Relaxed crystal structures

CuGa2S3Br (Cm), relaxed in r2SCAN:
{"group": "Cm", "cell": {"a": 12.492, "b": 3.701, "c": 6.634, "beta": 98.91}, "sites": [["Cu", "2a", 0, 0, 0], ["Ga", "2a", 0.2668, 0, 0.7406], ["Ga", "2a", 0.513, 0, 0.4982], ["S", "2a", 0.451, 0, 0.809], ["S", "2a", 0.7032, 0, 0.55], ["S", "2a", 0.9549, 0, 0.3154], ["Br", "2a", 0.2064, 0, 0.0574]]}

Zn2GaTe3I (Cm), relaxed in r2SCAN:
{"group": "Cm", "cell": {"a": 14.247, "b": 4.242, "c": 7.402, "beta": 98.98}, "sites": [["Zn", "2a", 0, 0, 0], ["Zn", "2a", 0.2371, 0, 0.7257], ["Ga", "2a", 0.5072, 0, 0.4953], ["Te", "2a", 0.4317, 0, 0.806], ["Te", "2a", 0.6901, 0, 0.5265], ["Te", "2a", 0.9286, 0, 0.3102], ["I", "2a", 0.1867, 0, 0.0526]]}

Zn2GaTe2SeI (Cm), relaxed in r2SCAN:
{"group": "Cm", "cell": {"a": 13.952, "b": 4.147, "c": 7.368, "beta": 99.57}, "sites": [["Zn", "2a", 0, 0, 0], ["Zn", "2a", 0.2322, 0, 0.7147], ["Ga", "2a", 0.5138, 0, 0.4967], ["Te", "2a", 0.4305, 0, 0.7988], ["Se", "2a", 0.6866, 0, 0.5417], ["Te", "2a", 0.9305, 0, 0.3113], ["I", "2a", 0.19, 0, 0.0515]]}

ZnGa2Se4 (I-42m), relaxed in r2SCAN:
{"group": "I-42m", "cell": {"a": 5.463, "c": 11.276}, "sites": [["Zn", "2a", 0, 0, 0], ["Ga", "4d", 0, 0.5, 0.25], ["Se", "8i", 0.2655, 0.2655, 0.1198]]}

ZnGa2Se4 (P-42c), relaxed in r2SCAN:
{"group": "P-42c", "cell": {"a": 5.564, "c": 10.946}, "sites": [["Zn", "2e", 0, 0, 0], ["Ga", "2f", 0.5, 0.5, 0], ["Ga", "2d", 0, 0.5, 0.25], ["Se", "8n", 0.2621, 0.2413, 0.132]]}

BeInGaSe4 (I-4), relaxed in r2SCAN:
{"group": "I-4", "cell": {"a": 5.573, "c": 10.862}, "sites": [["Be", "2a", 0, 0, 0], ["In", "2b", 0, 0, 0.5], ["Ga", "2c", 0, 0.5, 0.25], ["Se", "8g", 0.2309, 0.2152, 0.1305]]}
